Relaxed structures: Ia-3 In2O3(100) on R-3m BaNiF6(10-10)

1 cell of In2O3(100) on 2 of BaNiF6(10-10), with [001] along [1-213]; the film is strained by +1.0% and −3.7% in the plane and +1.4% along its normal. The learned potential PET-MAD placed the film on the substrate, for up to three pairs of terminations. DFT then relaxed up to 6 Å on each side of the interface, with the rest of the substrate held and the rest of the film rigid, and the same atoms of each slab alone.

The interface (18 Ba, 108 F, 64 In, 18 Ni and 96 O atoms), relaxed in r2SCAN+rVV10:
304
Lattice="6.913 7.2476 0 -6.913 7.2476 0 0 0 56" pbc="T T F"
F -2.362 7.249 7.153
F 4.551 7.249 7.153
F -0.209 1.224 7.843
F -0.195 6.045 7.838
F -0.209 8.472 7.843
F -0.194 13.292 7.838
Ni -1.267 7.25 8.539
Ni 5.646 7.25 8.539
Ba -4.75 7.251 8.725
Ba 2.163 7.251 8.725
F -2.317 5.967 9.248
F 4.596 5.967 9.248
F 0.101 3.626 9.292
F -2.326 8.519 9.259
F 4.587 8.519 9.259
F 0.101 10.873 9.292
F 2.233 2.408 9.904
F 2.23 4.847 9.906
F 2.233 9.655 9.904
F 2.23 12.095 9.906
F -0.222 7.248 10.011
F 6.691 7.248 10.011
Ba -2.233 3.625 10.722
Ni 1.189 3.625 10.675
Ba -2.233 10.873 10.722
Ni 1.189 10.873 10.675
F 0.163 2.381 11.422
F 0.164 4.865 11.428
F -4.532 7.245 11.421
F 2.381 7.245 11.421
F 0.163 9.629 11.422
F 0.164 12.113 11.428
F 2.292 3.623 12.088
F -2.406 6.014 12.114
F 4.507 6.014 12.114
F -2.409 8.485 12.115
F 4.504 8.485 12.115
F 2.292 10.871 12.088
Ni -3.46 7.248 12.843
Ba -0.012 7.248 12.827
Ni 3.453 7.248 12.843
Ba 6.901 7.248 12.827
F -2.212 3.624 13.505
F -2.211 10.871 13.505
F -4.516 6.009 13.557
F 2.397 6.009 13.557
F -4.516 8.486 13.557
F 2.397 8.486 13.557
F -0.093 2.386 14.22
F -0.093 4.862 14.22
F -0.093 9.633 14.22
F -0.093 12.11 14.22
F -2.397 7.248 14.272
F 4.516 7.248 14.272
Ni -1.152 3.624 14.934
Ba 2.304 3.624 14.934
Ni -1.152 10.871 14.934
Ba 2.304 10.871 14.934
F -2.212 2.386 15.649
F -2.212 4.862 15.649
F -6.82 7.248 15.597
F 0.093 7.248 15.597
F -2.211 9.633 15.649
F -2.211 12.11 15.649
F -4.701 6.009 16.312
F 2.211 6.009 16.312
F -4.701 8.486 16.312
F 2.211 8.486 16.312
F -0.093 3.624 16.364
F -0.093 10.871 16.364
Ni -5.761 7.248 17.027
Ba -2.304 7.248 17.027
Ni 1.152 7.248 17.027
Ba 4.609 7.248 17.027
F 0.093 1.238 17.742
F 2.397 3.624 17.689
F 0.093 6.009 17.742
F 0.093 8.486 17.742
F 2.397 10.871 17.689
F 0.093 13.257 17.742
F -2.397 4.862 18.404
F 4.516 4.862 18.404
F -2.397 9.633 18.404
F 4.516 9.633 18.404
F -4.701 7.248 18.456
F 2.212 7.248 18.456
Ni -3.456 3.624 19.119
Ba 0 3.624 19.119
Ni 3.456 3.624 19.119
Ba 0 10.871 19.119
F -4.516 4.862 19.834
F 2.397 4.862 19.834
F -2.212 7.248 19.781
F 4.701 7.248 19.781
F -4.516 9.633 19.834
F 2.397 9.633 19.834
F -0.093 1.238 20.496
F -2.397 3.624 20.549
F -0.093 6.009 20.496
F -0.093 8.486 20.496
F -2.397 10.871 20.549
F -0.093 13.257 20.496
Ba -4.6 7.294 21.117
Ba 2.295 7.207 21.246
Ni 5.757 7.232 21.209
Ni -1.151 7.259 21.214
F 0.032 3.672 21.878
F -2.224 6.031 21.928
F 4.707 5.97 21.877
F -2.213 8.516 21.871
F 4.688 8.45 21.961
F 6.85 7.194 22.633
F -0.084 7.281 22.636
F 2.076 2.369 22.663
F 2.142 4.87 22.674
F -0.015 10.775 23.08
Ba -2.373 3.616 23.197
Ni 1.038 3.647 23.345
F 2.155 9.616 23.4
F 2.095 12.067 23.379
Ba -2.513 10.845 23.534
F -4.237 7.206 23.703
F -0.086 2.446 24.039
F 2.575 7.25 24.036
F 0.001 4.891 24.062
Ni 1.277 10.829 24.337
F 4.827 6.162 24.47
F -1.903 8.351 24.466
F -2.188 5.811 24.691
F 1.985 3.593 24.831
F 4.624 8.623 24.862
Ni -3.158 7.221 25.111
Ba 0.155 0.181 25.23
F 0.331 12.039 25.317
Ni 3.709 7.192 25.409
F 0.416 9.645 25.44
F 2.758 10.864 25.571
Ba 0.276 6.992 25.74
F -4.211 8.565 25.752
F 2.728 5.759 25.899
F -4.398 6.132 26.116
O -2.33 10.974 26.141
F 2.618 8.206 26.337
F 4.911 7.072 26.744
F -2.207 7.272 26.689
In -0.621 10.867 27.193
In -3.824 4.08 27.622
In 3.21 4.286 27.576
In -4.072 7.604 27.733
O 1.035 11.625 28.2
O -1.828 3.999 28.297
O -0.24 6.56 28.402
O -6.02 7.721 28.439
O -3.615 9.413 28.448
O 3.078 6.278 28.453
O -0.414 9.17 28.455
O 1.431 4.091 28.699
O 2.95 9.606 28.815
O -3.719 5.912 28.85
O -1.904 11.53 28.896
In 1.513 2.244 29.724
In -1.751 5.723 29.658
In -5.686 5.974 29.75
In 1.388 6.033 29.668
In -2.158 2.516 29.803
In 1.142 9.798 29.794
In 4.54 6.126 29.851
In -2.056 9.589 29.852
O -2.189 7.585 30.732
O -0.254 2.482 30.787
O 1.447 7.954 30.784
O -0.585 13.177 30.848
O 4.57 8 31.033
O -2.422 4.155 31.145
O 1.627 11.538 31.084
O -0.154 5.701 31.179
O 2.977 5.659 31.214
O -5.341 7.641 31.151
O -3.768 9.936 31.162
O -0.516 9.835 31.296
In -0.378 0.577 32.012
In -0.377 7.741 31.97
In -0.603 3.967 32.336
In 2.867 7.548 32.334
In -3.631 8.046 32.317
In -0.164 11.655 32.345
In -3.854 4.202 32.677
In 3.065 4.163 32.677
O -4.01 6.261 33.45
O 3.242 9.342 33.45
O 1.088 4.361 33.501
O -1.859 11.244 33.501
O -0.305 13.571 33.549
O -0.465 2.032 33.55
O 1.023 7.691 33.56
O -1.794 7.914 33.56
O -2.037 4.341 33.93
O 3.242 6.056 33.894
O -4.013 9.547 33.894
O 1.266 11.263 33.929
In -2.113 2.366 34.911
In 1.115 2.62 34.942
In 5.028 5.735 34.941
In -5.571 5.99 34.91
In 1.343 5.99 34.911
In -2.343 6.245 34.88
In 1.571 9.36 34.88
In -2.114 9.614 34.911
O -0.557 5.924 35.927
O 4.724 7.639 35.893
O -5.494 7.964 35.892
O -0.214 9.68 35.928
O 1.662 4.291 36.261
O -3.922 5.656 36.272
O 1.598 7.62 36.321
O -2.369 7.985 36.321
O 3.151 9.948 36.272
O -2.433 11.314 36.263
O -0.553 2.638 36.372
O -0.216 12.967 36.372
In -0.386 0.554 37.125
In -0.386 7.801 37.165
In -0.169 4.438 37.475
In -4.06 7.543 37.492
In 3.289 8.06 37.492
In -0.603 11.167 37.477
In -3.842 4.178 37.804
In 3.07 4.177 37.844
O -1.859 3.996 38.648
O 2.903 6.261 38.597
O -3.671 9.342 38.597
O 1.088 11.609 38.648
O -0.305 6.323 38.696
O -5.89 7.691 38.707
O 5.119 7.914 38.707
O -0.465 9.279 38.698
O -3.671 6.056 39.041
O 2.901 9.547 39.041
O 1.266 4.016 39.076
O -2.037 11.589 39.077
In 1.571 2.112 40.028
In 4.57 6.245 40.027
In -2.114 2.367 40.058
In -1.885 5.735 40.089
In -5.57 5.99 40.058
In 1.342 5.99 40.057
In -2.113 9.614 40.058
In 1.115 9.868 40.09
O -2.189 7.639 41.04
O 1.419 7.965 41.04
O -0.214 2.432 41.076
O -0.556 13.172 41.075
O -2.433 4.066 41.41
O 2.991 5.656 41.419
O -3.762 9.948 41.419
O 1.662 11.538 41.408
O -0.216 5.719 41.519
O -5.315 7.62 41.468
O 4.544 7.985 41.468
O -0.553 9.886 41.519
In -0.377 0.569 42.304
In -0.371 7.773 42.277
In -0.613 3.923 42.634
In 2.858 7.56 42.625
In -3.623 8.007 42.618
In -0.176 11.703 42.596
In 3.044 4.149 42.936
In -3.845 4.294 42.971
O 3.199 9.425 43.612
O 1.095 4.316 43.809
O -4.092 6.299 43.762
O -1.777 7.809 43.842
O -0.244 13.572 43.773
O -0.5 2.05 43.859
O -1.886 11.227 43.894
O 1.055 7.664 43.975
O 3.247 6.022 44.147
O 1.229 11.326 44.146
O -2.028 4.392 44.218
O -3.99 9.492 44.18
In 1.549 9.509 45.039
In 5.104 5.82 45.07
In -2.074 9.496 45.112
In -2.221 2.442 45.15
In 1.13 2.437 45.231
In 1.432 5.922 45.214
In -2.527 6.251 45.285
In -5.601 5.886 45.42
O 4.645 7.674 45.94
O -0.212 9.682 46.102
O -0.571 5.948 46.209
O -5.759 7.89 46.27
O 1.752 4.167 46.478
O -3.911 5.361 46.475
O 2.994 9.785 46.488
O -2.378 8.054 46.649
O -0.459 12.822 46.606
O -0.745 2.597 46.75
In -0.396 7.909 47.104
O 1.533 7.179 47.25
In -0.07 4.348 47.375
In 6.344 7.587 47.363
In 3.361 8.108 47.623
O 4.94 7.833 48.828

The strained slab of Ia-3 In2O3(100) alone (64 In and 96 O atoms), relaxed in r2SCAN+rVV10:
160
Lattice="6.913 7.2476 0 -6.913 7.2476 0 0 0 35.84" pbc="T T F"
O -2.262 11.445 6.587
In -0.684 11.15 7.788
In -4.207 7.629 7.979
In 3.241 4.374 8.054
O 1.139 12.068 8.185
In -3.826 4.12 8.29
O -3.494 9.363 8.649
O -1.842 3.958 8.755
O 3.132 6.392 8.799
O -5.997 7.821 8.942
O -0.308 9.472 8.903
O -0.312 6.656 8.95
O 1.516 4.089 9.152
O -3.66 6.067 9.198
O 2.902 9.607 9.308
O -1.984 11.552 9.468
In 1.365 6.096 9.985
In -1.701 5.747 10.113
In 1.561 2.286 10.176
In -5.653 6.068 10.194
In -2.011 9.524 10.234
In -2.146 2.503 10.276
In 4.493 6.171 10.325
In 1.136 9.729 10.352
O -0.236 2.489 11.227
O -2.2 7.593 11.195
O 1.46 7.916 11.257
O -0.569 13.213 11.255
O 1.626 11.578 11.442
O 4.566 8.017 11.505
O -3.726 9.931 11.546
O -2.448 4.17 11.568
O 2.941 5.664 11.635
O -5.327 7.665 11.612
O -0.134 5.689 11.661
O -0.519 9.813 11.784
In -0.381 7.697 12.427
In -0.369 0.59 12.462
In -0.604 3.976 12.78
In 2.86 7.532 12.799
In -3.614 8.062 12.768
In -0.177 11.671 12.769
In -3.857 4.212 13.119
In 3.061 4.165 13.092
O 1.087 4.366 13.937
O -4.011 6.265 13.886
O 3.242 9.347 13.886
O -1.859 11.248 13.937
O -0.465 2.036 13.987
O 1.022 7.696 13.997
O -1.795 7.919 13.997
O -0.305 13.576 13.986
O 3.242 6.061 14.33
O -4.013 9.552 14.33
O -2.037 4.346 14.366
O 1.266 11.268 14.365
In -2.114 2.37 15.348
In -5.571 5.995 15.347
In 1.342 5.995 15.347
In -2.344 6.249 15.316
In 1.57 9.364 15.317
In -2.114 9.619 15.347
In 1.114 2.624 15.379
In 5.027 5.739 15.378
O 4.723 7.644 16.329
O -5.495 7.969 16.329
O -0.557 5.928 16.364
O -0.215 9.684 16.365
O 1.662 4.295 16.698
O -3.923 5.661 16.709
O 3.151 9.952 16.708
O -2.433 11.318 16.7
O -0.554 2.642 16.808
O 1.598 7.624 16.758
O -2.369 7.989 16.758
O -0.217 12.971 16.808
In -0.387 0.559 17.562
In -0.386 7.806 17.601
In -0.17 4.442 17.912
In -4.061 7.547 17.929
In 3.288 8.065 17.928
In -0.604 11.171 17.914
In -3.843 4.183 18.24
In 3.069 4.181 18.281
O 2.902 6.265 19.034
O -3.671 9.347 19.034
O -1.859 4 19.084
O -0.305 6.328 19.133
O -5.891 7.696 19.144
O 5.118 7.919 19.144
O -0.465 9.284 19.134
O 1.087 11.613 19.085
O 1.266 4.02 19.512
O -3.671 6.061 19.477
O 2.9 9.552 19.478
O -2.037 11.593 19.514
In 1.57 2.117 20.464
In -2.114 2.371 20.495
In -1.886 5.739 20.525
In -5.571 5.995 20.494
In 1.342 5.995 20.494
In 4.569 6.249 20.464
In -2.114 9.618 20.495
In 1.114 9.872 20.526
O -0.215 2.437 21.512
O -2.19 7.644 21.476
O 1.418 7.969 21.476
O -0.557 13.176 21.511
O -2.433 4.071 21.847
O 1.662 11.543 21.845
O 2.99 5.661 21.856
O -5.315 7.624 21.905
O 4.544 7.989 21.905
O -3.762 9.952 21.855
O -0.216 5.723 21.956
O -0.554 9.89 21.955
In -0.378 0.574 22.741
In -0.372 7.778 22.714
In -0.176 11.708 23.033
In -0.613 3.928 23.07
In 2.857 7.564 23.062
In -3.624 8.011 23.055
In 3.044 4.154 23.372
In -3.846 4.298 23.407
O 3.199 9.429 24.049
O 1.094 4.32 24.246
O -4.093 6.303 24.198
O -0.245 13.577 24.209
O -0.501 2.054 24.296
O -1.777 7.814 24.279
O -1.887 11.232 24.331
O 1.055 7.668 24.411
O 3.247 6.027 24.584
O -3.99 9.497 24.617
O 1.229 11.331 24.582
O -2.029 4.396 24.654
In 5.103 5.825 25.507
In -2.075 9.501 25.549
In 1.548 9.514 25.475
In -2.221 2.447 25.587
In 1.129 2.442 25.667
In 1.431 5.926 25.651
In -2.527 6.255 25.721
In -5.602 5.891 25.857
O 4.645 7.679 26.377
O -0.213 9.687 26.539
O -0.572 5.952 26.645
O -5.759 7.894 26.706
O 1.751 4.171 26.915
O -3.912 5.366 26.911
O 2.994 9.789 26.925
O -0.459 12.826 27.043
O -2.378 8.058 27.086
O -0.746 2.601 27.186
In -0.396 7.913 27.541
O 1.532 7.184 27.687
In -0.07 4.352 27.811
In 6.343 7.591 27.8
In 3.36 8.113 28.059
O 4.939 7.837 29.265

The interface (18 Ba, 108 F, 64 In, 18 Ni and 96 O atoms), relaxed in r2SCAN+rVV10:
304
Lattice="6.913 7.2476 0 -6.913 7.2476 0 0 0 56" pbc="T T F"
F -2.362 7.249 6.604
F 4.551 7.249 6.604
F -0.209 1.224 7.294
F -0.195 6.045 7.289
F -0.209 8.472 7.294
F -0.194 13.292 7.289
Ni -1.267 7.25 7.99
Ni 5.646 7.25 7.99
Ba -4.75 7.251 8.176
Ba 2.163 7.251 8.176
F 0.101 3.626 8.743
F -2.317 5.967 8.699
F 4.596 5.967 8.699
F -2.326 8.519 8.71
F 4.587 8.519 8.71
F 0.101 10.873 8.743
F 2.233 2.408 9.355
F 2.23 4.847 9.357
F 2.233 9.655 9.355
F 2.23 12.095 9.357
F -0.222 7.248 9.462
F 6.691 7.248 9.462
Ni 1.189 3.625 10.126
Ni 1.189 10.873 10.126
Ba -2.233 3.625 10.173
Ba -2.233 10.873 10.173
F 0.163 2.381 10.873
F 0.164 4.865 10.879
F -4.532 7.245 10.872
F 2.381 7.245 10.872
F 0.163 9.629 10.873
F 0.164 12.113 10.879
F 2.292 3.623 11.539
F 2.292 10.871 11.539
F -2.406 6.014 11.564
F 4.507 6.014 11.564
F -2.409 8.485 11.566
F 4.504 8.485 11.566
Ni -3.46 7.248 12.294
Ba -0.012 7.248 12.278
Ni 3.453 7.248 12.294
Ba 6.901 7.248 12.278
F -2.212 3.624 12.956
F -4.516 6.009 13.008
F 2.397 6.009 13.008
F -4.516 8.486 13.008
F 2.397 8.486 13.008
F -2.211 10.871 12.956
F -0.093 2.386 13.671
F -0.093 4.862 13.671
F -2.397 7.248 13.723
F 4.516 7.248 13.723
F -0.093 9.633 13.671
F -0.093 12.11 13.671
Ni -1.152 3.624 14.385
Ba 2.304 3.624 14.385
Ni -1.152 10.871 14.385
Ba 2.304 10.871 14.385
F -6.82 7.248 15.048
F 0.093 7.248 15.048
F -2.212 2.386 15.1
F -2.212 4.862 15.1
F -2.211 9.633 15.1
F -2.211 12.11 15.1
F -0.093 3.624 15.815
F -4.701 6.009 15.763
F 2.211 6.009 15.763
F -4.701 8.486 15.763
F 2.211 8.486 15.763
F -0.093 10.871 15.815
Ni -5.761 7.248 16.478
Ba -2.304 7.248 16.478
Ni 1.152 7.248 16.478
Ba 4.609 7.248 16.478
F 2.397 3.624 17.14
F 2.397 10.871 17.14
F 0.093 1.238 17.193
F 0.093 6.009 17.193
F 0.093 8.486 17.193
F 0.093 13.257 17.193
F -2.397 4.862 17.855
F 4.516 4.862 17.855
F -4.701 7.248 17.907
F 2.212 7.248 17.907
F -2.397 9.633 17.855
F 4.516 9.633 17.855
Ni -3.456 3.624 18.57
Ba 0 3.624 18.57
Ni 3.456 3.624 18.57
Ba 0 10.871 18.57
F -2.212 7.248 19.232
F 4.701 7.248 19.232
F -4.516 4.862 19.285
F 2.397 4.862 19.285
F -4.516 9.633 19.285
F 2.397 9.633 19.285
F -0.093 1.238 19.947
F -0.093 6.009 19.947
F -0.093 8.486 19.947
F -0.093 13.257 19.947
F -2.397 3.624 20
F -2.397 10.871 20
Ba 2.305 7.24 20.63
Ba -4.59 7.256 20.639
Ni -1.144 7.244 20.668
Ni 5.763 7.25 20.659
F 0.015 10.838 21.326
F -2.208 6.011 21.389
F 4.718 6.026 21.443
F -2.202 8.476 21.404
F 4.706 8.493 21.372
F 0.063 3.722 21.521
F 2.172 9.6 22.012
F 2.184 2.471 22.101
F -0.074 7.214 22.098
F 6.864 7.266 22.063
F 2.118 12.09 22.063
F 2.195 4.985 22.217
Ni 1.094 10.805 22.748
Ba -2.35 3.663 22.76
Ba -2.361 10.791 22.779
Ni 1.175 3.693 22.926
F -4.358 7.213 23.422
F 0.038 9.552 23.442
F -0.016 11.988 23.523
F 0.179 2.428 23.658
F 0.135 4.881 23.755
F 4.886 8.575 24.082
F 2.144 10.79 24.146
F 2.289 3.658 24.295
F -2.271 5.964 24.291
F -2.364 8.477 24.33
F 2.529 7.767 24.373
Ba 0.181 14.304 24.597
Ba 0.05 7.387 24.942
Ni -3.413 7.162 24.955
F 4.535 6.328 25.091
Ni 3.96 7.978 25.468
F -4.471 5.888 25.552
F -4.63 8.338 25.707
F 3.609 9.703 25.973
F -2.471 7.163 26.466
F 5.663 8.274 26.47
O 0.605 9.219 26.627
O -2.521 9.965 26.789
F 2.998 7.442 26.874
In -3.973 8.941 27.745
In 2.262 9.649 27.712
In -0.897 9.478 28.033
In -0.922 2.067 28.24
O 1.17 2.417 28.639
O -0.886 7.291 28.822
O 2.488 11.454 28.816
O -4.284 7.216 28.878
O 3.942 9.094 28.883
O -0.862 11.503 28.906
O -1.029 3.878 29.26
O 6.184 7.582 29.373
O 0.895 9.312 29.412
O -2.651 9.377 29.456
In -2.566 7.348 30.132
In 0.834 11.33 30.147
In -2.908 3.699 30.192
In -5.773 7.72 30.242
In 0.759 3.791 30.285
In 0.548 7.473 30.298
In -2.311 11.23 30.335
In 4.392 7.629 30.372
O 2.7 3.86 31.22
O -2.508 5.504 31.244
O 2.424 7.574 31.251
O 0.761 13.162 31.277
O 0.597 5.558 31.486
O 0.556 2.146 31.604
O 4.535 5.86 31.55
O 4.617 9.304 31.647
O -4.122 7.754 31.716
O -1.004 7.834 31.689
O -0.746 10.83 31.701
O 2.378 10.921 31.7
In -4.327 5.71 32.462
In 2.555 5.714 32.475
In -1.094 5.963 32.809
In 2.784 9.142 32.8
In -4.529 9.544 32.79
In -0.658 12.702 32.826
In -0.869 2.09 33.19
In -0.873 9.332 33.16
O -0.704 4.172 33.929
O 5.869 7.254 33.929
O 2.503 4.235 34.028
O -2.92 5.825 34.039
O 2.663 7.191 34.03
O -2.856 9.155 33.98
O 1.111 9.52 33.98
O 1.175 12.85 34.039
O 0.932 1.927 34.408
O -0.702 7.458 34.373
O 4.235 9.5 34.409
O -1.044 11.215 34.373
In 0.856 3.901 35.389
In -2.372 4.156 35.359
In -6.286 7.271 35.36
In -2.601 7.526 35.39
In 4.312 7.525 35.39
In 1.083 7.779 35.422
In -2.829 10.893 35.421
In 0.856 11.149 35.39
O 4.388 5.55 36.372
O 0.779 5.876 36.372
O -4.5 7.591 36.408
O 2.755 11.083 36.407
O -2.282 9.225 36.742
O 0.536 9.45 36.74
O -0.792 3.567 36.751
O -2.346 5.896 36.8
O 5.96 7.859 36.751
O 0.6 12.778 36.8
O 2.414 3.63 36.851
O 2.752 7.797 36.851
In -4.329 5.712 37.644
In 2.584 5.713 37.605
In -0.655 5.454 37.972
In -4.112 9.078 37.956
In 2.368 9.596 37.955
In -1.09 13.219 37.971
In -0.872 2.09 38.283
In -0.871 9.335 38.323
O 1.111 2.272 39.127
O -1.044 7.254 39.076
O 4.057 9.155 39.127
O -0.704 11.419 39.076
O 1.175 5.602 39.187
O 3.993 5.825 39.187
O -4.25 7.191 39.177
O 2.503 11.482 39.176
O -1.044 3.968 39.52
O 6.211 7.458 39.52
O 0.932 9.175 39.555
O -2.678 9.5 39.556
In 0.856 3.901 40.537
In 0.627 7.271 40.507
In -2.601 7.525 40.538
In 4.312 7.526 40.537
In 0.856 11.149 40.537
In -2.372 11.404 40.506
In -2.829 3.646 40.568
In -5.83 7.779 40.569
O -2.525 5.551 41.519
O 0.779 13.123 41.519
O 2.755 3.835 41.554
O 2.413 7.591 41.555
O 0.536 2.202 41.887
O 0.6 5.531 41.948
O 4.567 5.896 41.947
O -0.953 7.859 41.898
O 4.631 9.225 41.889
O -0.792 10.815 41.899
O -4.161 7.797 41.998
O 2.414 10.878 41.998
In -4.329 5.713 42.74
In 2.584 5.713 42.756
In -1.071 5.931 43.122
In 2.791 9.069 43.094
In -4.539 9.605 43.094
In -0.673 12.744 43.121
In -0.873 2.09 43.435
In -0.873 9.337 43.453
O -0.683 4.128 44.181
O 2.445 4.221 44.221
O 2.72 7.204 44.222
O 5.849 7.3 44.18
O -2.906 5.762 44.355
O -2.845 9.201 44.428
O 1.1 9.48 44.428
O 1.16 12.915 44.354
O 0.953 1.935 44.648
O 4.212 9.493 44.646
O -0.736 7.485 44.702
O -1.008 11.193 44.702
In -2.322 4.043 45.617
In -6.338 7.383 45.618
In -2.654 7.451 45.622
In 1.185 7.579 45.627
In -2.931 11.098 45.624
In 0.911 11.226 45.624
In 0.883 3.769 45.777
In 4.284 7.657 45.774
O 4.401 5.66 46.49
O 0.764 5.77 46.489
O -4.498 7.511 46.581
O 2.754 11.173 46.579
O -0.885 3.595 47.02
O 6.049 7.836 47.018
O 2.543 3.663 47.083
O 2.625 7.77 47.084
O -2.307 6.186 47.433
O 0.559 12.497 47.432
In -4.329 5.717 47.577
In -0.526 5.312 48.129
In 2.583 5.715 48.068
In 5.69 6.12 48.128
O 0.945 5.675 49.367
O 4.221 5.75 49.367

The strained slab of Ia-3 In2O3(100) alone (64 In and 96 O atoms), relaxed in r2SCAN+rVV10:
160
Lattice="6.913 7.2476 0 -6.913 7.2476 0 0 0 35.84" pbc="T T F"
O -2.521 9.291 6.523
O 0.761 9.356 6.523
In -3.989 8.927 7.761
In -0.88 9.323 7.799
In 2.229 9.721 7.761
In -0.88 2.076 8.249
O 1.145 2.541 8.457
O 4.008 8.86 8.458
O -0.925 7.272 8.798
O -0.835 11.375 8.798
O -4.346 7.204 8.867
O 2.585 11.444 8.867
O -1.052 3.827 9.317
O 6.205 7.573 9.316
O 0.959 9.265 9.413
O -2.719 9.382 9.413
In -2.583 7.381 10.105
In 0.823 11.265 10.106
In -2.889 3.738 10.266
In 0.786 3.8 10.256
In 0.518 7.453 10.252
In 4.366 7.6 10.256
In -5.785 7.661 10.266
In -2.279 11.194 10.252
O 2.711 3.854 11.176
O -2.513 5.542 11.236
O 2.442 7.545 11.177
O 0.752 13.105 11.236
O 0.547 2.133 11.544
O 0.6 5.553 11.459
O 4.553 5.846 11.458
O 4.605 9.266 11.545
O -4.145 7.741 11.709
O -1.011 7.833 11.659
O -0.75 10.814 11.659
O 2.385 10.906 11.71
In -4.336 5.699 12.444
In 2.576 5.7 12.422
In -1.089 5.965 12.784
In 2.773 9.103 12.757
In -4.534 9.543 12.756
In -0.671 12.681 12.784
In -0.88 2.075 13.141
In -0.88 9.323 13.124
O -0.712 4.158 13.886
O 5.862 7.24 13.885
O -2.863 9.141 13.936
O 1.103 9.506 13.937
O 2.496 4.221 13.985
O -2.928 5.811 13.996
O 2.656 7.177 13.986
O 1.168 12.836 13.996
O -0.709 7.444 14.33
O -1.051 11.201 14.329
O 0.925 1.913 14.364
O 4.228 9.486 14.365
In 0.849 3.887 15.346
In -2.379 4.142 15.316
In -6.293 7.257 15.316
In -2.608 7.512 15.347
In 4.304 7.511 15.347
In 0.848 11.135 15.346
In 1.076 7.765 15.378
In -2.837 10.88 15.377
O 4.38 5.536 16.328
O 0.772 5.862 16.328
O -4.507 7.577 16.364
O 2.748 11.069 16.363
O -0.799 3.553 16.708
O 5.953 7.845 16.707
O -2.289 9.211 16.699
O 0.529 9.435 16.697
O 2.407 3.616 16.808
O -2.353 5.882 16.757
O 2.745 7.783 16.807
O 0.593 12.764 16.757
In -4.336 5.698 17.601
In 2.577 5.699 17.561
In -0.662 5.44 17.928
In -4.119 9.064 17.913
In 2.36 9.582 17.911
In -1.097 13.205 17.927
In -0.88 2.076 18.24
In -0.879 9.322 18.28
O -1.051 7.24 19.033
O -0.711 11.405 19.033
O 1.103 2.258 19.084
O 1.168 5.588 19.143
O 3.985 5.811 19.143
O -4.257 7.177 19.133
O 4.05 9.141 19.084
O 2.496 11.468 19.132
O -1.051 3.954 19.476
O 6.204 7.444 19.477
O 0.925 9.161 19.512
O -2.685 9.486 19.513
In -2.837 3.632 20.524
In 0.848 3.887 20.494
In 0.62 7.257 20.463
In -2.608 7.511 20.494
In 4.305 7.512 20.494
In -5.837 7.765 20.525
In 0.849 11.135 20.493
In -2.379 11.39 20.463
O 2.748 3.821 21.51
O -2.532 5.537 21.476
O 2.406 7.577 21.511
O 0.772 13.109 21.475
O 0.529 2.188 21.844
O 4.624 9.211 21.846
O 0.593 5.517 21.904
O 4.56 5.882 21.904
O -0.96 7.845 21.855
O -0.799 10.801 21.855
O -4.168 7.783 21.955
O 2.407 10.864 21.955
In -4.336 5.699 22.697
In 2.576 5.699 22.713
In -1.079 5.917 23.078
In 2.784 9.055 23.051
In -4.546 9.591 23.05
In -0.68 12.73 23.078
In -0.88 2.076 23.392
In -0.88 9.323 23.41
O -0.69 4.114 24.138
O 5.842 7.286 24.137
O 2.437 4.207 24.177
O 2.713 7.19 24.178
O -2.913 5.748 24.312
O 1.153 12.901 24.31
O -2.853 9.187 24.385
O 1.092 9.466 24.384
O 0.945 1.921 24.604
O 4.205 9.479 24.603
O -0.743 7.471 24.658
O -1.016 11.179 24.658
In -2.329 4.029 25.573
In -6.345 7.369 25.575
In -2.662 7.437 25.579
In 1.177 7.565 25.584
In -2.938 11.084 25.58
In 0.904 11.212 25.581
In 0.876 3.755 25.734
In 4.276 7.643 25.731
O 4.393 5.646 26.446
O 0.757 5.756 26.446
O -4.505 7.497 26.537
O 2.746 11.159 26.536
O -0.893 3.581 26.977
O 2.536 3.65 27.039
O 2.617 7.756 27.04
O 6.042 7.822 26.974
O -2.314 6.172 27.389
O 0.552 12.483 27.388
In -4.337 5.703 27.534
In 2.576 5.701 28.025
In -0.534 5.298 28.085
In 5.683 6.106 28.085
O 0.937 5.661 29.323
O 4.214 5.736 29.323
